Relaxed surfaces of CdCr2S3 (Cc)

Miller indices refer to the conventional cell with roughly a = 6.9 Å, b = 12.0 Å, c = 6.9 Å, beta = 109.2°. A slab's termination, or an adsorbate's site, needn't be the most stable one. Unless it was free, the lattice is the bulk crystal's, which may come from another functional.

A (100) slab (8 Cd, 16 Cr and 24 S atoms, net moment 64 μB), relaxed in r2SCAN with the first 14 atoms held:
48
Lattice="6.9309 0 0 0 11.9772 0 0 0 27.1809" pbc="T T F"
Cr 4.699 3.056 12.629
Cr 1.233 8.921 12.629
Cd 1.278 0.986 12.713
Cd 4.744 10.991 12.713
Cr 1.338 4.901 12.781
Cr 4.804 7.077 12.781
S 3.644 5.07 13.349
S 0.178 6.907 13.349
S 6.927 3.074 13.47
S 3.462 8.903 13.47
S 3.658 1.135 13.59
S 0.192 10.842 13.59
Cr 0.131 2.932 15.829
Cr 3.597 9.045 15.829
S 3.492 1.139 8.075
Cr 5.464 1.073 9.409
Cr 2.492 2.728 9.493
Cr 2.565 11.523 9.53
S 0.84 1.114 10.139
S 4.787 10.908 10.113
Cd 6.054 5.136 10.179
Cr 6.166 9.041 10.197
S 4.695 3.14 10.257
S 1.529 4.861 10.265
Cd 2.3 7.199 10.271
S 4.774 7.203 10.283
S 1.488 9.535 10.287
Cd 3.603 4.941 15.894
Cd 0.151 7 15.938
Cr 3.607 0.993 15.984
Cr 0.135 10.898 15.982
S 5.936 0.947 16.515
S 2.429 10.985 16.613
S 2.34 2.86 16.77
S 6.002 4.846 16.772
S 2.547 7.092 16.787
S 5.801 9.062 16.778
Cd 5.284 0.935 18.962
Cr 2.817 3.556 18.968
Cd 2.781 10.181 19.018
Cr 5.925 4.957 19.124
Cr 2.506 6.871 19.145
Cr 5.909 8.853 19.134
S 1.228 5.022 19.708
S 4.771 6.902 19.667
S 1.154 8.589 19.92
S 4.829 3.091 20.036
S 4.904 10.778 20.094

A (100) slab (8 Cd, 16 Cr and 24 S atoms, net moment 64 μB), relaxed in r2SCAN with the first 24 atoms held:
48
Lattice="6.9309 0 0 0 11.9772 0 0 0 24.9423" pbc="T T F"
Cr 2.335 2.932 10.39
Cr 5.8 9.045 10.39
Cr 5.906 1.088 10.543
Cd 5.846 5.003 10.475
Cd 2.38 6.975 10.475
Cr 2.44 10.889 10.543
S 1.28 0.918 11.111
S 4.745 11.059 11.111
S 4.564 2.915 11.231
S 1.098 9.063 11.231
S 1.294 4.853 11.352
S 4.759 7.124 11.352
Cr 4.699 3.056 13.59
Cr 1.233 8.921 13.59
Cd 1.278 0.986 13.675
Cr 1.338 4.901 13.743
Cr 4.804 7.077 13.743
Cd 4.744 10.991 13.675
S 3.644 5.07 14.311
S 0.178 6.907 14.311
S 6.927 3.074 14.432
S 3.462 8.903 14.432
S 3.658 1.135 14.552
S 0.192 10.842 14.552
Cr 0.414 3.502 7.671
Cr 3.175 4.824 7.666
Cr 6.641 7.153 7.666
Cr 3.879 8.475 7.671
S 5.58 5.065 7.879
S 2.115 6.913 7.879
Cd 3.921 0.59 7.992
S 6.163 1.468 8.017
S 2.532 2.637 7.966
S 5.998 9.34 7.966
S 2.698 10.509 8.017
Cd 0.456 11.387 7.992
Cr 0.017 2.913 16.776
Cr 3.482 9.064 16.776
Cr 3.66 1.08 16.875
Cr 0.194 10.897 16.875
Cd 3.582 4.97 17
Cd 0.116 7.007 17
S 5.956 0.89 17.328
S 2.49 11.088 17.328
S 2.237 2.824 17.402
S 5.702 9.153 17.402
S 6.012 4.813 17.648
S 2.547 7.164 17.648

A (001) slab (4 Cd, 8 Cr and 12 S atoms, net moment 30 μB), relaxed in r2SCAN with the first 12 atoms held:
24
Lattice="6.8788 0 0 3.5483 5.8931 0 0 0 25.255" pbc="T T F"
S 3.106 0.428 10.467
S 3.232 4.586 10.599
S 6.795 2.456 10.691
Cd 4.366 2.442 11.433
Cr 7.853 4.488 11.362
Cr 0.98 0.477 11.511
S 7.903 4.435 13.743
S 0.727 0.579 13.876
S 4.263 2.321 13.968
Cr 1.977 2.462 14.639
Cd 5.528 4.394 14.709
Cr 5.41 0.388 14.788
S 5.391 0.389 7.482
S 2.304 2.527 7.484
S 5.425 4.618 7.49
Cr 3.183 0.513 8.132
Cd 6.694 2.49 8.07
Cr 3.256 4.473 8.249
S 1.58 2.361 16.917
S 5.623 0.177 17.212
S 5.86 4.763 17.181
Cr 3.415 0.942 17.368
Cr 6.164 2.438 17.46
Cd 3.573 3.782 17.965

A (13-1) slab (8 Cd, 16 Cr and 24 S atoms, net moment 62 μB), relaxed in r2SCAN with the first 24 atoms held:
48
Lattice="7.9571 0 0 -2.1982 10.2857 0 0 0 25.139" pbc="T T F"
Cr 6.161 4.07 10.436
Cr 4.056 0.653 10.462
Cd 2.092 4.136 10.514
Cd 0.033 7.551 10.495
Cr 0.078 0.726 10.563
Cr 4.102 7.604 10.582
S 4.211 2.917 11.204
S 3.859 9.877 11.201
S 5.928 6.272 11.327
S -0.12 9.97 11.33
S 2.152 6.505 11.427
S 0.03 2.936 11.457
Cd 4.151 3.018 13.741
Cr 5.976 6.406 13.708
Cr 0.124 9.824 13.682
Cr 0.263 3.071 13.828
Cr 1.997 6.479 13.809
Cd 4.012 9.889 13.76
S 0.019 5.345 14.447
S -1.826 8.67 14.45
S 2.089 1.739 14.573
S 3.998 5.438 14.576
S 6.27 1.973 14.673
S 1.95 8.689 14.703
S 2.001 4.234 6.516
Cr 1.991 2.429 7.934
S 0.196 7.337 7.921
Cd 6.019 8.553 7.918
S 3.766 0.825 8.01
Cd 5.992 1.867 8.039
S 5.998 4.338 8.049
Cr 0.397 4.921 8.015
Cr 3.616 4.938 7.987
S 0.237 0.764 8.064
Cr 2.08 8.818 8.09
S 3.895 7.317 8.166
Cr 2.124 1.8 16.918
Cr 4.024 5.319 16.907
Cr 6.106 1.899 16.993
Cr 2.078 8.797 17.041
Cd 0.103 5.332 17.121
Cd 6.071 8.75 17.081
S 4.148 0.78 17.487
S 2.25 4.005 17.518
S 5.876 4.111 17.574
S 3.903 7.511 17.627
S 0.134 0.943 17.682
S 0.249 7.705 17.892

A (010) slab (4 Cd, 8 Cr and 12 S atoms, net moment 32 μB), relaxed in r2SCAN:
24
Lattice="6.9309 0 0 -2.2035 6.4005 0 0 0 24.5207" pbc="T T F"
S 5.857 0.85 7.036
S 1.531 4.278 7.414
Cr 3.768 0.172 7.83
Cd -0.609 3.146 7.822
Cr 6.7 0.016 9.058
S 2.007 0.821 9.216
Cr 2.456 3.156 9.275
S 4.638 4.083 9.473
S 5.668 0.764 11.098
S 1.095 3.777 11.177
Cd 1.055 6.307 11.291
Cr 5.714 3.144 11.368
Cr 2.248 3.144 13.153
Cd 4.52 6.307 13.23
S 4.56 3.777 13.343
S 2.202 0.764 13.422
S 1.172 4.083 15.047
Cr -1.009 3.156 15.246
S 5.473 0.821 15.304
Cr 3.235 0.016 15.463
Cr 0.303 0.172 16.691
Cd 2.857 3.146 16.699
S 4.996 4.278 17.107
S 2.391 0.85 17.485
